Relaxed structures from a DFT study of Si on Al's site next to interstitial H in Al2O3 (R-3c)

They can include metastable forms, forms that only their symmetry keeps from distorting, and reference structures, such as a clean host or a free molecule. Many lattices were held, and may come from another functional. Learned potentials proposed many of the starting structures, and made any amorphous part.

A supercell with the defect (31 Al, 1 H, 48 O and 1 Si atoms, charge -1, net moment 1 μB), relaxed in r2SCAN:
81
Lattice="4.7596 8.2438 0 9.5191 0 0 4.7596 -2.7479 -8.6642" pbc="T T T"
Al 11.9 4.121 -8.612
Al 9.518 -0.005 -8.421
Al 14.275 0.004 -8.421
Al 16.663 4.123 -8.421
O 10.443 -1.38 -7.578
O 5.685 -1.335 -7.553
O 7.87 -0.101 -7.577
O 12.622 -0.11 -7.577
O 10.211 1.47 -7.553
O 15.014 1.479 -7.578
O 8.051 2.745 -7.578
O 12.829 2.749 -7.582
O 10.244 4.003 -7.582
O 15.039 3.988 -7.553
O 12.622 5.616 -7.582
O 17.391 5.614 -7.577
Al 11.888 1.392 -6.776
Al 9.54 5.496 -6.776
Al 14.268 5.478 -6.776
Al 7.139 1.374 -6.731
Al 7.145 -1.383 -6.276
Al 14.268 2.748 -6.276
Al 9.524 2.758 -6.276
Al 11.9 -1.374 -6.205
O 4.125 -1.48 -5.465
O 11.118 0.189 -5.465
O 15.697 5.412 -5.466
O 8.788 -1.488 -5.431
O 6.435 0.111 -5.41
O 8.586 1.396 -5.409
O 13.357 1.378 -5.43
O 6.399 2.615 -5.41
O 11.17 2.659 -5.418
O 8.794 4.232 -5.431
O 13.53 4.221 -5.418
O 10.999 5.485 -5.418
Al 4.795 0.024 -4.584
Al 9.481 0.02 -4.584
Al 7.142 4.08 -4.584
Al 11.899 4.122 -4.577
H 11.898 -1.375 -4.431
Al 7.139 1.375 -4.077
Al 11.888 1.428 -4.134
Al 9.572 5.479 -4.135
Al 14.238 5.459 -4.135
O 3.36 0.122 -3.254
O 10.254 1.255 -3.252
O 12.635 2.874 -3.256
O 5.684 4.131 -3.253
O 10.448 4.108 -3.257
O 7.944 5.273 -3.254
O 12.612 5.385 -3.256
O 10.238 6.981 -3.252
O 14.872 6.973 -3.254
O 8.047 0.011 -3.245
O 5.505 1.27 -3.244
O 7.866 2.843 -3.244
Si 7.139 6.87 -3.028
Al 4.768 2.745 -2.397
Al 9.512 2.742 -2.397
Al 11.898 6.879 -2.397
Al 4.737 -0.021 -1.88
Al 9.549 -0.009 -1.88
Al 11.899 4.122 -1.926
Al 7.134 4.151 -1.88
O 6.422 -0.109 -1.078
O 4.032 1.498 -1.074
O 8.783 1.493 -1.078
O 6.216 2.737 -1.078
O 10.977 2.76 -1.084
O 4.022 4.003 -1.084
O 8.802 4.002 -1.074
O 11.181 5.602 -1.085
O 13.346 6.864 -1.074
O 1.57 -0.028 -0.97
O 6.379 5.493 -0.969
O 8.713 6.899 -0.968
Al 2.372 1.382 -0.227
Al 7.139 1.374 -0.224
Al 4.756 5.485 -0.227
Al 9.531 5.498 -0.227

A supercell with the defect (31 Al, 1 H, 48 O and 1 Si atoms, charge -1, net moment 1 μB), relaxed in HSE06:
81
Lattice="4.7596 8.2438 0 9.5191 0 0 4.7596 -2.7479 -8.6642" pbc="T T T"
Al 11.9 4.121 -8.614
Al 9.517 -0.005 -8.42
Al 14.275 0.004 -8.42
Al 16.664 4.123 -8.42
O 10.443 -1.38 -7.579
O 5.684 -1.335 -7.553
O 7.87 -0.101 -7.578
O 12.621 -0.111 -7.578
O 10.211 1.47 -7.553
O 15.014 1.48 -7.578
O 8.051 2.745 -7.578
O 12.83 2.748 -7.582
O 10.244 4.002 -7.581
O 15.04 3.988 -7.552
O 12.622 5.616 -7.582
O 17.39 5.614 -7.578
Al 11.888 1.393 -6.778
Al 9.54 5.496 -6.778
Al 14.268 5.478 -6.778
Al 7.139 1.374 -6.731
Al 7.145 -1.383 -6.274
Al 14.268 2.748 -6.275
Al 9.524 2.758 -6.275
Al 11.9 -1.374 -6.208
O 4.123 -1.481 -5.465
O 11.12 0.187 -5.465
O 15.697 5.414 -5.465
O 8.788 -1.488 -5.43
O 6.435 0.111 -5.41
O 8.586 1.395 -5.409
O 13.358 1.378 -5.429
O 6.399 2.615 -5.41
O 11.17 2.658 -5.418
O 8.794 4.232 -5.43
O 13.531 4.222 -5.418
O 10.998 5.485 -5.417
Al 4.795 0.023 -4.584
Al 9.482 0.019 -4.585
Al 7.142 4.081 -4.585
Al 11.899 4.122 -4.578
H 11.898 -1.377 -4.431
Al 7.139 1.375 -4.075
Al 11.888 1.428 -4.134
Al 9.571 5.479 -4.134
Al 14.238 5.46 -4.134
O 3.359 0.119 -3.253
O 10.254 1.255 -3.252
O 12.635 2.874 -3.256
O 5.684 4.131 -3.252
O 10.448 4.108 -3.257
O 7.942 5.276 -3.253
O 12.612 5.385 -3.256
O 10.238 6.981 -3.252
O 14.875 6.974 -3.253
O 8.048 0.012 -3.245
O 5.504 1.269 -3.244
O 7.865 2.844 -3.244
Si 7.139 6.87 -3.028
Al 4.768 2.744 -2.399
Al 9.512 2.742 -2.399
Al 11.898 6.879 -2.399
Al 4.737 -0.022 -1.878
Al 9.549 -0.009 -1.878
Al 11.899 4.122 -1.925
Al 7.133 4.152 -1.878
O 6.423 -0.11 -1.078
O 4.032 1.498 -1.074
O 8.783 1.493 -1.078
O 6.215 2.737 -1.078
O 10.976 2.76 -1.084
O 4.022 4.002 -1.085
O 8.802 4.002 -1.074
O 11.182 5.602 -1.085
O 13.347 6.864 -1.074
O 1.571 -0.028 -0.969
O 6.378 5.494 -0.969
O 8.713 6.898 -0.968
Al 2.372 1.382 -0.228
Al 7.139 1.374 -0.226
Al 4.756 5.484 -0.228
Al 9.532 5.498 -0.227

A supercell with the defect (31 Al, 1 H, 48 O and 1 Si atoms, charge -1, net moment 1 μB), relaxed in PBEsol:
81
Lattice="4.7596 8.2438 0 9.5191 0 0 4.7596 -2.7479 -8.6642" pbc="T T T"
Al 11.9 4.121 -8.602
Al 9.518 -0.005 -8.419
Al 14.275 0.003 -8.419
Al 16.663 4.124 -8.419
O 10.444 -1.379 -7.576
O 5.686 -1.338 -7.557
O 7.869 -0.103 -7.578
O 12.622 -0.112 -7.575
O 10.213 1.473 -7.557
O 15.013 1.481 -7.579
O 8.053 2.745 -7.579
O 12.828 2.752 -7.587
O 10.248 4.002 -7.587
O 15.036 3.988 -7.556
O 12.619 5.613 -7.587
O 17.388 5.615 -7.575
Al 11.89 1.393 -6.778
Al 9.54 5.494 -6.778
Al 14.266 5.479 -6.778
Al 7.139 1.374 -6.733
Al 7.144 -1.382 -6.274
Al 14.27 2.748 -6.274
Al 9.524 2.756 -6.275
Al 11.899 -1.374 -6.198
O 4.123 -1.48 -5.463
O 11.119 0.187 -5.464
O 15.697 5.413 -5.464
O 8.789 -1.491 -5.433
O 6.434 0.112 -5.411
O 8.586 1.395 -5.411
O 13.355 1.378 -5.433
O 6.4 2.615 -5.411
O 11.171 2.657 -5.422
O 8.795 4.234 -5.434
O 13.531 4.223 -5.422
O 10.997 5.485 -5.421
Al 4.791 0.025 -4.583
Al 9.482 0.016 -4.583
Al 7.144 4.083 -4.583
Al 11.899 4.122 -4.579
H 11.898 -1.375 -4.407
Al 7.139 1.375 -4.077
Al 11.887 1.424 -4.13
Al 9.569 5.482 -4.13
Al 14.241 5.461 -4.131
O 10.251 1.254 -3.253
O 12.635 2.877 -3.258
O 5.687 4.13 -3.254
O 10.45 4.107 -3.258
O 12.61 5.384 -3.257
O 10.238 6.985 -3.253
O 8.045 0.014 -3.243
O 3.367 0.138 -3.241
O 5.507 1.27 -3.243
O 7.865 2.841 -3.243
O 7.954 5.259 -3.241
O 14.855 6.973 -3.242
Si 7.139 6.871 -2.977
Al 4.768 2.746 -2.401
Al 9.513 2.741 -2.401
Al 11.897 6.879 -2.401
Al 4.742 -0.014 -1.882
Al 9.541 -0.009 -1.883
Al 7.137 4.144 -1.882
Al 11.899 4.122 -1.927
O 6.422 -0.11 -1.077
O 4.035 1.501 -1.072
O 8.784 1.492 -1.077
O 6.216 2.738 -1.077
O 10.977 2.758 -1.086
O 4.023 4.002 -1.086
O 8.803 3.997 -1.071
O 11.181 5.603 -1.086
O 13.342 6.865 -1.071
O 1.577 -0.036 -0.986
O 6.382 5.504 -0.985
O 8.703 6.896 -0.984
Al 2.374 1.382 -0.233
Al 7.139 1.374 -0.223
Al 4.755 5.487 -0.233
Al 9.53 5.496 -0.233

A supercell with the defect (31 Al, 1 H, 48 O and 1 Si atoms, charge -1, net moment 1 μB), relaxed in RPBE:
81
Lattice="4.7596 8.2438 0 9.5191 0 0 4.7596 -2.7479 -8.6642" pbc="T T T"
Al 11.9 4.121 -8.609
Al 9.519 -0.005 -8.419
Al 14.275 0.003 -8.419
Al 16.663 4.124 -8.419
O 10.44 -1.379 -7.575
O 5.682 -1.337 -7.557
O 7.872 -0.1 -7.578
O 12.624 -0.109 -7.575
O 10.214 1.47 -7.557
O 15.015 1.478 -7.578
O 8.049 2.745 -7.579
O 12.823 2.753 -7.587
O 10.251 4.006 -7.587
O 15.039 3.991 -7.556
O 12.621 5.608 -7.587
O 17.391 5.611 -7.575
Al 11.89 1.393 -6.779
Al 9.54 5.494 -6.779
Al 14.266 5.479 -6.78
Al 7.139 1.374 -6.733
Al 7.145 -1.382 -6.275
Al 14.269 2.748 -6.275
Al 9.524 2.757 -6.275
Al 11.899 -1.374 -6.194
O 4.122 -1.476 -5.464
O 11.116 0.184 -5.464
O 15.701 5.412 -5.464
O 8.788 -1.487 -5.432
O 6.433 0.108 -5.411
O 8.59 1.396 -5.41
O 13.359 1.377 -5.432
O 6.397 2.618 -5.41
O 11.169 2.66 -5.421
O 8.793 4.231 -5.433
O 13.529 4.219 -5.421
O 11.001 5.485 -5.421
Al 4.792 0.025 -4.583
Al 9.482 0.016 -4.583
Al 7.144 4.083 -4.583
Al 11.899 4.122 -4.579
H 11.898 -1.375 -4.407
Al 7.139 1.375 -4.077
Al 11.886 1.425 -4.131
Al 9.57 5.482 -4.131
Al 14.242 5.46 -4.131
O 10.254 1.257 -3.252
O 12.638 2.873 -3.258
O 5.683 4.13 -3.253
O 10.445 4.107 -3.258
O 12.612 5.388 -3.257
O 10.24 6.981 -3.253
O 8.042 0.013 -3.243
O 3.36 0.135 -3.239
O 5.508 1.273 -3.243
O 7.867 2.839 -3.243
O 7.956 5.266 -3.239
O 14.861 6.967 -3.24
Si 7.139 6.87 -2.988
Al 4.768 2.746 -2.4
Al 9.513 2.741 -2.4
Al 11.897 6.879 -2.401
Al 4.741 -0.016 -1.881
Al 9.543 -0.009 -1.881
Al 7.136 4.146 -1.881
Al 11.899 4.122 -1.927
O 6.42 -0.106 -1.077
O 4.033 1.497 -1.072
O 8.781 1.489 -1.077
O 6.22 2.738 -1.077
O 10.981 2.759 -1.086
O 4.021 4.006 -1.086
O 8.801 4.001 -1.072
O 11.179 5.599 -1.086
O 13.346 6.865 -1.071
O 1.578 -0.032 -0.987
O 6.378 5.502 -0.987
O 8.706 6.894 -0.986
Al 2.374 1.382 -0.233
Al 7.14 1.374 -0.221
Al 4.756 5.487 -0.233
Al 9.53 5.496 -0.233
